Relaxed point defects in SnC2N4 (Pbcn)

Each is one defect in a periodic cell, named by the atoms that it adds and removes. Nearby atoms may have rearranged, and its site needn't be the most stable one. Unless it was free, the lattice is the bulk crystal's, which may come from another functional.

N in place of one Sn atom (C32N65Sn15, charge +3, atomic moments summing to 1.4 μB), loosely relaxed in r2SCAN+rVV10:
112
Lattice="9.4476 -7.197 0 -9.4476 -7.197 0 0 -7.197 -11.5762" pbc="T T T"
N -1.591 -20.134 -11.26
N -3.562 -18.675 -11.276
N 7.958 -14.347 -11.342
N -3.612 -11.424 -11.257
N -1.131 -15.011 -11.218
C 6.825 -12.265 -11.204
C -2.325 -15.338 -11.064
C 6.901 -15.031 -11.068
N -3.497 -15.576 -10.971
C -2.416 -11.746 -11.028
N -1.264 -11.987 -10.855
N 5.967 -15.701 -10.837
Sn -4.695 -17.058 -10.183
Sn -4.798 -10.024 -10.173
Sn 0.012 -13.488 -10.146
N -6.126 -15.492 -9.518
N 3.418 -15.773 -9.392
N 1.345 -12.027 -9.449
C 2.28 -15.431 -9.253
C 2.478 -11.714 -9.282
C 2.274 -7.83 -9.268
N 3.652 -11.306 -9.064
N 1.127 -15.003 -9.049
C -7.23 -12.078 -9.004
N -6.102 -11.651 -9.028
N 0.418 -6.348 -8.947
N -8.451 -12.329 -8.816
N 1.084 -7.568 -8.835
N -3.729 -10.343 -8.381
N 5.816 -10.034 -8.369
N -1.082 -13.734 -8.333
C -2.432 -16.912 -8.163
C -2.288 -13.454 -8.151
C 7.595 -13.132 -8.245
C -2.574 -9.895 -8.168
N -0.739 -6.586 -8.23
N 6.465 -12.825 -8.107
N -1.275 -16.702 -7.98
N -3.465 -13.274 -8.008
N -1.449 -9.53 -8.012
Sn 4.786 -11.59 -7.278
Sn 0.052 -15.251 -7.231
Sn -4.709 -11.853 -7.149
Sn -0.03 -8.395 -7.025
N 3.587 -13.185 -6.671
N 1.249 -9.904 -6.634
N 1.277 -16.802 -6.545
N -5.975 -13.353 -6.457
C 2.437 -13.43 -6.427
C 2.425 -9.955 -6.382
C -7.034 -9.924 -6.39
C 2.334 -6.459 -6.26
N 1.262 -13.776 -6.158
N -5.861 -10.32 -6.175
N 3.631 -10.132 -6.153
N 1.162 -6.847 -6.039
N 5.902 -11.331 -5.508
N -1.043 -14.912 -5.449
N -3.581 -11.407 -5.432
N -1.144 -7.92 -5.354
C -2.231 -15.263 -5.252
C 7.06 -11.774 -5.299
C -2.368 -11.699 -5.281
N -1.197 -11.908 -5.184
N -3.537 -8.391 -5.164
C -2.365 -8.194 -5.236
N -1.264 -4.942 -5.155
N 6.063 -8.33 -5.099
Sn 0.078 -13.38 -4.393
Sn -4.768 -9.887 -4.377
Sn 4.812 -9.814 -4.367
Sn 0.004 -6.362 -4.305
N 1.354 -11.893 -3.661
N -6.066 -8.42 -3.681
N 1.219 -4.817 -3.652
N 3.484 -8.393 -3.603
C 2.516 -11.679 -3.501
C 2.37 -4.551 -3.492
C 2.325 -8.179 -3.414
C -7.187 -8.1 -3.443
N -5.894 -11.39 -3.298
N 3.716 -11.37 -3.309
N 1.109 -14.865 -3.19
N 1.129 -7.865 -3.202
N -1.098 -13.595 -2.615
N 5.931 -10.158 -2.574
N -3.678 -10.142 -2.565
N -1.103 -6.629 -2.522
C -2.311 -13.318 -2.448
C -2.293 -6.289 -2.352
N -3.481 -13.139 -2.282
C -2.483 -9.828 -2.342
C 7.043 -9.703 -2.222
N -3.454 -6.042 -2.223
N -1.327 -9.606 -2.149
N 8.126 -9.359 -1.864
Sn -4.793 -11.679 -1.532
Sn -4.613 -4.476 -1.546
Sn -0.035 -15.016 -1.4
Sn -0.003 -8.159 -1.43
N 1.228 -9.687 -0.68
N 3.454 -5.964 -0.691
N -5.954 -5.902 -0.735
C 2.383 -9.953 -0.56
C 2.304 -6.262 -0.547
C -7.103 -6.202 -0.535
C 2.412 -2.471 -0.483
N 1.286 -2.065 -0.543
N 3.578 -10.303 -0.387
N 1.13 -6.648 -0.344
N 3.571 -2.944 -0.349
N -8.245 -6.541 -0.204

N in place of one Sn atom (C32N65Sn15, charge -1), loosely relaxed in r2SCAN+rVV10:
112
Lattice="9.4476 -7.197 0 -9.4476 -7.197 0 0 -7.197 -11.5762" pbc="T T T"
N -1.072 -15.02 -11.311
N -1.164 -8.057 -11.263
N -3.554 -11.366 -11.23
C -2.222 -15.46 -11.095
C 7.095 -15.465 -11.064
C -2.376 -11.73 -11.054
N 5.911 -11.56 -11.112
N -3.341 -15.827 -10.939
N -1.218 -12.01 -10.927
N 5.912 -15.536 -10.783
C 6.905 -12.118 -10.706
N -1.381 -19.717 -10.498
Sn -0.014 -13.516 -10.174
Sn 4.708 -17.091 -10.112
Sn 4.647 -9.794 -10.051
N 8.73 -13.423 -9.827
N 3.429 -15.58 -9.364
N -5.856 -15.383 -9.447
N 1.271 -12.05 -9.421
C 2.27 -15.346 -9.228
C 2.399 -11.741 -9.216
C 2.394 -8.194 -9.186
N 1.072 -15.014 -9.053
C -7.095 -11.525 -9.071
N 1.176 -18.823 -9.046
N -5.803 -11.383 -9.04
N 3.567 -11.345 -8.974
N 1.191 -8.128 -9.012
N -1.219 -6.628 -8.638
N -1.137 -13.806 -8.38
C 7.045 -13.435 -8.259
N -3.585 -10.17 -8.306
N 5.806 -10.204 -8.303
C -2.46 -17.038 -8.085
C -2.312 -13.442 -8.133
C -2.395 -9.849 -8.124
N -1.234 -9.609 -7.979
N -1.314 -16.77 -7.917
N -3.449 -13.178 -7.907
N 5.98 -13.123 -7.889
Sn -4.761 -11.674 -7.264
Sn 0.082 -8.155 -7.334
Sn -0.008 -15.275 -7.246
Sn 4.613 -11.584 -7.15
N -6.01 -13.163 -6.475
N 3.445 -13.163 -6.478
N 1.256 -16.703 -6.429
C 2.274 -6.215 -6.413
C 2.279 -13.402 -6.34
C -7.042 -9.796 -6.299
N 1.2 -9.592 -6.273
N 1.073 -6.552 -6.271
N 1.089 -13.729 -6.163
C 2.365 -9.82 -6.169
N -5.862 -10.17 -6.114
N 3.576 -10.117 -6.021
N -1.17 -7.69 -5.639
N -1.128 -14.956 -5.459
N -3.641 -11.393 -5.442
N 5.816 -11.37 -5.424
C 7.011 -11.708 -5.26
C -2.311 -8.114 -5.334
C -2.303 -15.32 -5.233
C -2.456 -11.743 -5.232
N -1.304 -12.005 -5.06
N -3.429 -8.419 -5.054
N 5.996 -8.393 -5.053
N -1.278 -4.756 -5.125
Sn -0.003 -6.279 -4.455
Sn 0 -13.481 -4.323
Sn -4.742 -9.888 -4.332
Sn 4.746 -9.856 -4.237
N 1.293 -11.991 -3.66
N 1.29 -4.822 -3.698
N -6 -8.402 -3.6
N 3.502 -8.329 -3.543
C -7.166 -8.15 -3.475
C 2.333 -8.101 -3.476
C 2.43 -4.563 -3.47
C 2.436 -11.726 -3.445
N 1.125 -7.797 -3.354
N 1.09 -15.026 -3.292
N -5.844 -11.402 -3.215
N 3.611 -11.366 -3.204
N -1.073 -6.607 -2.644
N -1.104 -13.742 -2.524
N -3.607 -10.207 -2.527
N 5.882 -10.212 -2.503
C -2.415 -9.854 -2.361
C -2.252 -6.24 -2.408
C -2.29 -13.422 -2.324
C 7.072 -9.828 -2.337
N -1.261 -9.58 -2.247
N -3.39 -5.96 -2.217
N -1.23 -2.32 -2.223
N 5.992 -6.006 -2.15
Sn 0.045 -8.095 -1.535
Sn -4.733 -4.555 -1.396
Sn 4.732 -4.525 -1.446
Sn -9.384 -8.025 -1.348
N 1.295 -9.58 -0.819
N 1.374 -2.401 -0.792
N -5.847 -6.071 -0.654
N 3.495 -6.009 -0.665
C 2.442 -9.834 -0.59
C -7.051 -6.297 -0.634
C 2.504 -2.678 -0.564
N 1.21 -13.748 -0.512
C 2.332 -6.257 -0.547
N 1.138 -6.593 -0.387
N 3.617 -10.175 -0.348
N 3.683 -3.055 -0.301

N in place of one Sn atom (C32N65Sn15, charge -3), loosely relaxed in r2SCAN+rVV10:
112
Lattice="9.4476 -7.197 0 -9.4476 -7.197 0 0 -7.197 -11.5762" pbc="T T T"
N -1.053 -14.965 -11.256
N -3.562 -11.403 -11.265
N -1.182 -8.049 -11.263
N -3.427 -18.51 -11.147
C 7.074 -15.449 -11.114
C -2.378 -11.73 -11.069
C -2.227 -15.34 -11.019
C -2.198 -18.643 -10.863
N 5.869 -15.528 -10.901
N -1.216 -11.973 -10.912
N -3.361 -15.617 -10.805
N -1.039 -18.529 -10.532
Sn 4.723 -17.054 -10.201
N 0.002 -19.284 -10.133
Sn 0.002 -13.459 -10.128
Sn 4.727 -9.855 -10.06
N 1.043 -18.53 -9.734
N 3.363 -15.618 -9.459
N -5.869 -15.527 -9.358
C -7.247 -11.449 -9.399
N 1.216 -11.971 -9.34
C 2.23 -15.341 -9.241
C 2.379 -11.727 -9.187
N -6.018 -11.315 -9.114
C 2.375 -8.243 -9.141
N 1.056 -14.966 -9.001
N 3.564 -11.4 -8.995
N 1.185 -8.032 -8.988
N -1.196 -13.786 -8.368
N -3.683 -10.198 -8.362
N 5.837 -10.23 -8.264
C -2.384 -13.423 -8.188
C -2.433 -17.078 -8.07
N 5.783 -13.33 -8.071
C -2.487 -9.906 -8.112
N -1.287 -6.674 -8.119
C 6.983 -13.596 -8.036
N -3.533 -13.144 -8.048
N -1.277 -16.806 -7.913
N -1.334 -9.703 -7.881
Sn -0.032 -8.116 -7.366
Sn -4.855 -11.667 -7.323
Sn -0.072 -15.269 -7.235
Sn 4.722 -11.821 -7.249
N 1.229 -16.715 -6.456
N -5.997 -13.213 -6.515
N 3.361 -13.226 -6.454
N 1.275 -9.576 -6.421
C 2.287 -6.262 -6.384
C 2.2 -13.446 -6.318
C 2.413 -9.904 -6.296
C -7.073 -9.806 -6.298
N 1.101 -6.598 -6.203
N 0.996 -13.746 -6.14
N 3.597 -10.304 -6.116
N -5.896 -10.186 -6.108
N -3.671 -11.421 -5.508
N -1.18 -15.005 -5.43
N 5.853 -11.509 -5.441
N -1.055 -7.904 -5.387
C -2.352 -15.389 -5.237
C -2.505 -11.794 -5.25
C 7.045 -11.821 -5.232
C -2.25 -8.207 -5.203
N 5.95 -8.491 -5.097
N -3.421 -8.44 -5.076
N -1.368 -12.069 -5.006
N -1.243 -4.84 -5.045
Sn 0.049 -6.343 -4.389
Sn -0.047 -13.543 -4.292
Sn 4.726 -10.015 -4.343
Sn -4.715 -9.908 -4.345
N 1.372 -4.868 -3.672
N 1.248 -12.044 -3.636
N 3.5 -8.492 -3.591
N -6.021 -8.444 -3.615
C 2.408 -11.824 -3.452
C -7.191 -8.213 -3.482
C 2.356 -8.191 -3.445
C 2.51 -4.596 -3.435
N 1.061 -15.108 -3.294
N 3.599 -11.509 -3.245
N -5.769 -11.422 -3.181
N 1.185 -7.804 -3.248
N 5.854 -10.302 -2.57
N -3.545 -10.187 -2.578
N -1.088 -13.796 -2.474
N -0.993 -6.544 -2.539
C 7.039 -9.902 -2.391
C -2.37 -9.804 -2.384
C -2.197 -6.246 -2.365
C -2.275 -13.461 -2.295
N -1.27 -2.378 -2.267
N -1.225 -9.515 -2.221
N -3.359 -6.025 -2.234
N 6.008 -6.019 -2.167
Sn -4.583 -11.668 -1.365
Sn 0.076 -8.07 -1.446
Sn -4.721 -4.621 -1.434
Sn 0.037 -0.923 -1.312
N 1.279 -9.605 -0.769
N 1.332 -2.521 -0.8
C 2.434 -9.879 -0.613
N -8.15 -6.696 -0.55
C -6.974 -6.413 -0.647
N -5.775 -6.144 -0.627
N 3.534 -5.944 -0.643
C 2.487 -2.716 -0.573
C 2.386 -6.224 -0.497
N 3.611 -10.231 -0.42
N -5.762 -10.196 -0.326
N 1.199 -6.587 -0.311

N in place of one Sn atom (C32N65Sn15, charge +2, atomic moments summing to 0.7 μB), loosely relaxed in r2SCAN+rVV10:
112
Lattice="9.4476 -7.197 0 -9.4476 -7.197 0 0 -7.197 -11.5762" pbc="T T T"
N -3.471 -11.14 -11.354
N -3.526 -18.533 -11.279
N -1.099 -7.939 -11.264
N -1.146 -14.971 -11.205
C -2.323 -11.581 -11.089
C -2.35 -15.258 -11.041
C 7.155 -15.204 -11.048
N -3.528 -15.456 -10.922
N -1.21 -11.943 -10.881
N 5.966 -15.148 -10.72
C 6.751 -11.878 -10.571
Sn 4.882 -16.79 -10.331
Sn -4.713 -16.99 -10.188
Sn 0.013 -13.452 -10.131
N 7.634 -12.286 -9.838
N -6.157 -15.482 -9.516
N 3.312 -15.899 -9.357
N 1.353 -12.006 -9.422
C 2.502 -11.717 -9.304
C 2.217 -15.45 -9.229
N -8.636 -12.433 -9.243
C -7.359 -12.221 -9.168
C 2.253 -7.819 -9.244
N 3.69 -11.342 -9.126
N 1.087 -14.961 -9.015
N -6.245 -11.85 -9.044
N 0.353 -6.421 -8.905
N 1.072 -7.58 -8.775
C 7.481 -12.992 -8.639
N -3.786 -10.288 -8.46
N 5.828 -10.066 -8.401
N -0.833 -6.65 -8.426
N -1.13 -13.677 -8.332
C -2.444 -16.888 -8.162
C -2.343 -13.409 -8.193
C -2.62 -9.911 -8.17
N -3.529 -13.239 -8.095
N -1.478 -9.632 -7.954
N -1.301 -16.636 -7.948
N 6.532 -13.069 -7.813
Sn 4.903 -11.783 -7.379
Sn 0.012 -15.192 -7.197
Sn -4.771 -11.82 -7.24
Sn -0.112 -8.411 -7.02
N 3.535 -13.225 -6.697
N 1.257 -9.869 -6.664
N 1.253 -16.761 -6.537
N -6.033 -13.336 -6.486
C 2.438 -9.998 -6.459
C 2.389 -13.427 -6.418
C -7.065 -9.913 -6.4
N 3.637 -10.244 -6.262
C 2.275 -6.44 -6.291
N -5.898 -10.336 -6.195
N 1.205 -13.732 -6.123
N 1.092 -6.812 -6.075
N -3.611 -11.427 -5.513
N 5.899 -11.367 -5.539
N -1.09 -14.884 -5.416
C -2.283 -15.247 -5.275
C 7.06 -11.77 -5.289
C -2.413 -11.733 -5.28
N -1.185 -7.912 -5.338
N -3.57 -8.424 -5.156
N 6.008 -8.337 -5.2
C -2.406 -8.198 -5.227
N -1.256 -11.934 -5.076
N -1.253 -4.88 -5.084
Sn 4.76 -9.857 -4.481
Sn -4.772 -9.959 -4.386
Sn 0.058 -13.393 -4.313
Sn -0.024 -6.355 -4.289
N -6.051 -8.492 -3.668
N 3.42 -8.434 -3.743
N 1.314 -11.891 -3.614
N 1.276 -4.876 -3.633
C 2.482 -11.682 -3.477
C -7.177 -8.155 -3.467
C 2.279 -8.21 -3.481
C 2.428 -4.622 -3.471
N -5.831 -11.473 -3.278
N 3.685 -11.371 -3.316
N 1.125 -14.917 -3.216
N 1.098 -7.879 -3.211
N 5.906 -10.095 -2.698
N -3.616 -10.225 -2.602
N -1.041 -13.632 -2.476
C 7.102 -9.759 -2.502
N -1.112 -6.629 -2.504
C -2.253 -13.371 -2.302
C -2.439 -9.873 -2.348
N 8.255 -9.51 -2.344
C -2.288 -6.25 -2.316
N -3.437 -5.96 -2.171
N 6.019 -6.01 -2.156
N -1.297 -9.623 -2.112
Sn -4.72 -11.722 -1.497
Sn 4.849 -11.555 -1.55
Sn -0.014 -15.24 -1.425
Sn -0.003 -8.145 -1.408
N 3.457 -5.954 -0.668
N 1.317 -2.327 -0.733
N 1.273 -9.628 -0.618
N -5.851 -5.775 -0.577
C 2.467 -2.603 -0.592
C 2.443 -9.838 -0.531
C -6.97 -6.247 -0.536
C 2.308 -6.247 -0.532
N -5.787 -10.148 -0.401
N 3.659 -10.13 -0.397
N -8.059 -6.763 -0.32
N 1.13 -6.627 -0.333

N in place of one Sn atom (C32N65Sn15, charge +4, atomic moments summing to 0.7 μB), loosely relaxed in r2SCAN+rVV10:
112
Lattice="9.4476 -7.197 0 -9.4476 -7.197 0 0 -7.197 -11.5762" pbc="T T T"
N -3.548 -18.661 -11.264
N 7.997 -14.305 -11.319
N -3.602 -11.398 -11.257
N -1.557 -20.091 -11.242
N -1.122 -15.009 -11.22
C 6.85 -12.235 -11.192
C -2.317 -15.328 -11.06
N -3.492 -15.555 -10.96
C 6.942 -14.987 -11.038
C -2.41 -11.734 -11.021
N 6.012 -15.653 -10.784
N -1.263 -11.99 -10.844
Sn 4.678 -17.163 -10.21
Sn -4.661 -17.055 -10.182
Sn 0.017 -13.493 -10.143
N -6.121 -15.422 -9.514
N 3.43 -15.775 -9.376
N 1.352 -12.029 -9.45
C 2.475 -11.686 -9.277
C 2.289 -7.75 -9.26
C 2.289 -15.434 -9.248
C -7.407 -12.096 -9.208
N -6.313 -11.659 -9.226
N 1.136 -15.008 -9.047
N -8.673 -12.373 -9.049
N 3.637 -11.249 -9.045
N 1.069 -7.558 -8.827
N 0.397 -6.395 -8.818
N -3.777 -10.393 -8.392
N -1.086 -13.741 -8.326
N 5.815 -10.017 -8.349
N -0.796 -6.682 -8.296
C 7.599 -13.112 -8.225
C -2.619 -9.956 -8.161
C -2.429 -16.905 -8.141
C -2.291 -13.472 -8.143
N 6.484 -12.782 -8.083
N -1.27 -16.705 -7.962
N -3.475 -13.311 -7.998
N -1.49 -9.602 -7.997
Sn 4.753 -11.54 -7.254
Sn 0.07 -15.257 -7.22
Sn -4.656 -11.893 -7.081
Sn -0.072 -8.525 -6.954
N 3.593 -13.158 -6.668
N 1.297 -16.832 -6.58
N -6.043 -13.352 -6.588
N 1.239 -10.001 -6.638
C 2.447 -13.424 -6.424
C -7.021 -9.973 -6.417
C 2.415 -9.975 -6.357
C 2.288 -6.492 -6.338
N 1.28 -13.79 -6.15
N -5.853 -10.379 -6.183
N 3.622 -10.086 -6.122
N 1.128 -6.905 -6.084
N 5.906 -11.303 -5.503
N -1.026 -14.913 -5.437
N -3.558 -11.431 -5.386
C 7.055 -11.774 -5.312
N -1.174 -7.948 -5.333
C -2.218 -15.252 -5.243
N -1.165 -11.903 -5.169
C -2.338 -11.708 -5.249
N -3.572 -8.408 -5.188
C -2.401 -8.213 -5.233
N -1.275 -4.976 -5.199
N 6.07 -8.303 -5.097
Sn 0.106 -13.382 -4.381
Sn -4.78 -9.904 -4.366
Sn 4.825 -9.78 -4.336
Sn -0.002 -6.377 -4.315
N 1.381 -11.891 -3.669
N -6.072 -8.434 -3.696
N 1.235 -4.83 -3.728
N 3.502 -8.354 -3.582
C 2.54 -11.668 -3.504
C 2.379 -4.573 -3.518
C 2.336 -8.16 -3.411
C -7.186 -8.106 -3.438
N -5.891 -11.413 -3.292
N 3.737 -11.347 -3.306
N 1.12 -14.859 -3.171
N 1.13 -7.87 -3.218
N -1.076 -13.578 -2.599
N -3.684 -10.141 -2.555
N 5.957 -10.145 -2.565
N -1.085 -6.619 -2.523
C -2.289 -13.306 -2.429
C -2.276 -6.282 -2.354
N -3.459 -13.133 -2.257
C -2.488 -9.822 -2.336
C 7.06 -9.681 -2.194
N -3.438 -6.037 -2.225
N -1.333 -9.594 -2.15
N -1.318 -2.13 -1.813
Sn -4.791 -11.683 -1.526
Sn -4.595 -4.472 -1.548
Sn -0.008 -14.997 -1.385
Sn 0.006 -8.158 -1.435
N -5.929 -5.914 -0.757
N 1.24 -9.686 -0.683
N 3.469 -5.957 -0.662
C 2.399 -9.937 -0.569
C 2.318 -6.259 -0.535
C -7.071 -6.209 -0.53
C 2.421 -2.457 -0.456
N 1.295 -2.05 -0.506
N 3.6 -10.274 -0.402
N -5.867 -10.128 -0.332
N 1.143 -6.648 -0.344
N -8.209 -6.54 -0.169

N in place of one Sn atom (C32N65Sn15, charge -2, atomic moments summing to 0.7 μB), loosely relaxed in r2SCAN+rVV10:
112
Lattice="9.4476 -7.197 0 -9.4476 -7.197 0 0 -7.197 -11.5762" pbc="T T T"
N -1.053 -14.969 -11.254
N -3.371 -18.589 -11.174
N -3.581 -11.389 -11.239
N -1.16 -8.028 -11.25
C 7.095 -15.41 -11.099
C -2.22 -15.368 -11.027
C -2.395 -11.72 -11.043
C -2.178 -18.711 -10.883
N 5.889 -15.472 -10.88
N -1.235 -11.974 -10.898
N -3.351 -15.674 -10.838
N -0.999 -18.514 -10.579
Sn 4.754 -17.011 -10.218
N 0.002 -19.298 -10.132
Sn -0.001 -13.458 -10.124
Sn -4.746 -17.01 -10.043
N 1.006 -18.514 -9.692
N 3.356 -15.676 -9.425
N -5.885 -15.474 -9.383
N 1.236 -11.974 -9.353
C -7.264 -11.513 -9.383
C 2.225 -15.369 -9.231
C 2.397 -11.719 -9.214
C 2.359 -8.207 -9.159
N -6.071 -11.389 -9.09
N 1.06 -14.969 -9.001
N 3.584 -11.388 -9.022
N 1.168 -8.012 -9.003
N -1.185 -13.781 -8.365
N -3.727 -10.21 -8.368
N 5.834 -10.221 -8.294
C -2.373 -13.423 -8.193
C -2.437 -17.062 -8.092
N 5.817 -13.298 -8.092
N -3.527 -13.15 -8.066
C -2.531 -9.885 -8.122
N -1.244 -6.613 -8.117
C 7.017 -13.553 -8.044
N -1.283 -16.796 -7.928
N -1.387 -9.649 -7.903
Sn -0.037 -8.095 -7.364
Sn 4.726 -11.811 -7.254
Sn -4.824 -11.702 -7.293
Sn -0.071 -15.269 -7.229
N 1.24 -16.736 -6.49
N -5.982 -13.232 -6.512
N 3.373 -13.236 -6.489
N 1.264 -9.58 -6.456
C 2.3 -6.273 -6.37
C 2.215 -13.457 -6.331
C 2.403 -9.904 -6.315
C -7.064 -9.83 -6.326
N 1.114 -6.603 -6.19
N 1.015 -13.761 -6.136
N 3.586 -10.304 -6.122
N -5.887 -10.212 -6.127
N -3.655 -11.423 -5.497
N -1.172 -15.009 -5.429
N 5.848 -11.501 -5.448
N -1.058 -7.906 -5.4
C -2.346 -15.393 -5.235
C -2.484 -11.793 -5.246
C 7.039 -11.819 -5.238
C -2.251 -8.215 -5.204
N -3.419 -8.451 -5.061
N 5.956 -8.493 -5.094
N -1.25 -4.844 -5.051
N -1.347 -12.065 -5.012
Sn 0.04 -6.343 -4.388
Sn -0.038 -13.547 -4.292
Sn 4.727 -10.011 -4.344
Sn -4.72 -9.915 -4.343
N 1.35 -4.864 -3.667
N 1.255 -12.045 -3.629
N -6.024 -8.453 -3.625
N 3.493 -8.494 -3.594
C -7.192 -8.219 -3.479
C 2.413 -11.821 -3.446
C 2.348 -8.195 -3.447
C 2.489 -4.595 -3.438
N 1.063 -15.108 -3.282
N 3.604 -11.5 -3.236
N -5.785 -11.426 -3.19
N 1.176 -7.808 -3.25
N 5.861 -10.302 -2.564
N -3.553 -10.217 -2.56
N -1.108 -13.801 -2.487
N -1.01 -6.562 -2.546
C 7.046 -9.904 -2.371
C -2.378 -9.831 -2.357
C -2.211 -6.258 -2.353
C -2.295 -13.475 -2.309
N -1.236 -9.537 -2.189
N -3.369 -6.038 -2.198
N 5.986 -6.043 -2.17
N -1.263 -2.384 -2.231
Sn 0.071 -8.069 -1.452
Sn -4.616 -11.707 -1.396
Sn -4.716 -4.616 -1.431
Sn 0.038 -0.906 -1.318
N 1.285 -9.598 -0.755
N 1.39 -2.463 -0.78
C 2.439 -9.864 -0.594
N -8.198 -6.624 -0.56
C -7.013 -6.362 -0.639
N -5.814 -6.104 -0.598
N 3.531 -5.956 -0.617
C 2.536 -2.695 -0.563
C 2.377 -6.227 -0.487
N 3.616 -10.22 -0.394
N -5.715 -10.214 -0.319
N 1.189 -6.585 -0.311

C in place of one N atom (C33N63Sn16, charge -1), loosely relaxed in r2SCAN+rVV10:
112
Lattice="9.4476 -7.197 0 -9.4476 -7.197 0 0 -7.197 -11.5762" pbc="T T T"
N -3.586 -11.42 -11.276
N -3.641 -18.6 -11.23
N -1.108 -15.02 -11.233
N 8.346 -14.993 -11.215
C -2.406 -11.765 -11.071
C -2.454 -18.957 -11.043
C -2.297 -15.357 -11.037
C 7.172 -15.395 -10.998
N -1.305 -19.232 -10.906
N -3.454 -15.605 -10.88
N -1.248 -12.01 -10.894
N 6.038 -15.712 -10.827
Sn 0.012 -20.663 -10.113
Sn -4.73 -17.08 -10.134
Sn -0.007 -13.495 -10.13
Sn -4.772 -9.958 -10.08
N 3.487 -15.489 -9.475
N -5.977 -15.589 -9.386
N 1.275 -11.995 -9.419
N 1.097 -19.111 -9.3
C 2.334 -15.278 -9.261
C -7.157 -11.719 -9.194
C 2.426 -11.74 -9.241
C 2.317 -8.132 -9.213
N 1.135 -14.976 -9.031
C -5.892 -11.423 -9.033
N 3.61 -11.392 -9.03
N 1.135 -7.787 -9.007
N 5.846 -10.204 -8.357
N -1.091 -13.789 -8.335
N -3.545 -10.2 -8.307
N -1.143 -6.636 -8.342
C -2.421 -17.037 -8.145
C -2.28 -13.468 -8.086
C 7.124 -13.48 -8.138
C -2.359 -9.878 -8.124
N -1.276 -16.76 -7.973
N 5.971 -13.213 -7.977
N -1.189 -9.647 -7.978
N -3.422 -13.244 -7.846
Sn -4.79 -11.734 -7.272
Sn 0.023 -15.287 -7.247
Sn 4.732 -11.703 -7.249
Sn -0.002 -8.119 -7.24
N 1.238 -16.776 -6.467
N 3.46 -13.171 -6.487
N 1.29 -9.581 -6.475
C 2.305 -13.424 -6.327
N -5.981 -13.23 -6.33
C -7.051 -9.822 -6.295
C 2.445 -9.837 -6.339
C 2.304 -6.287 -6.261
N 3.636 -10.179 -6.158
N 1.118 -13.768 -6.13
N -5.869 -10.166 -6.095
N 1.097 -6.611 -6.127
N -3.643 -11.396 -5.456
N 5.853 -11.398 -5.462
N -1.107 -14.987 -5.448
N -1.125 -7.816 -5.444
C -2.292 -15.334 -5.248
C 7.033 -11.75 -5.245
C -2.461 -11.744 -5.247
C -2.312 -8.152 -5.232
N -1.306 -11.998 -5.071
N 6.003 -8.395 -5.084
N -1.265 -4.812 -5.061
N -3.466 -8.393 -5.05
Sn 4.735 -9.889 -4.367
Sn -0.007 -13.474 -4.344
Sn -4.733 -9.894 -4.346
Sn -0.001 -6.317 -4.345
N 1.277 -11.981 -3.625
N -6 -8.406 -3.569
N 3.455 -8.415 -3.622
N 1.265 -4.828 -3.595
C 2.434 -11.733 -3.468
C 2.302 -8.163 -3.45
C -7.152 -8.131 -3.422
C 2.415 -4.561 -3.433
N 3.624 -11.399 -3.274
N 1.111 -14.968 -3.228
N -5.851 -11.4 -3.229
N 1.117 -7.82 -3.24
N 5.861 -10.192 -2.586
N -1.112 -6.618 -2.551
N -1.116 -13.764 -2.543
N -3.617 -10.198 -2.548
C 7.038 -9.827 -2.369
C -2.297 -6.258 -2.362
C -2.305 -13.428 -2.342
C -2.431 -9.854 -2.345
N -1.277 -9.6 -2.179
N -3.448 -5.982 -2.219
N 5.987 -5.986 -2.177
N -1.262 -2.358 -2.194
Sn 4.733 -11.682 -1.466
Sn -0.001 -15.267 -1.427
Sn 0.006 -8.125 -1.446
Sn 4.707 -4.5 -1.449
N -5.997 -5.981 -0.774
N 1.281 -9.609 -0.729
N 3.445 -5.997 -0.723
N 1.261 -2.385 -0.728
C 2.45 -9.835 -0.6
C 2.293 -6.257 -0.555
C -7.144 -6.232 -0.566
C 2.413 -2.64 -0.554
N 3.648 -10.137 -0.424
N 1.109 -6.605 -0.351
N -8.323 -6.581 -0.334
N 3.597 -2.987 -0.345
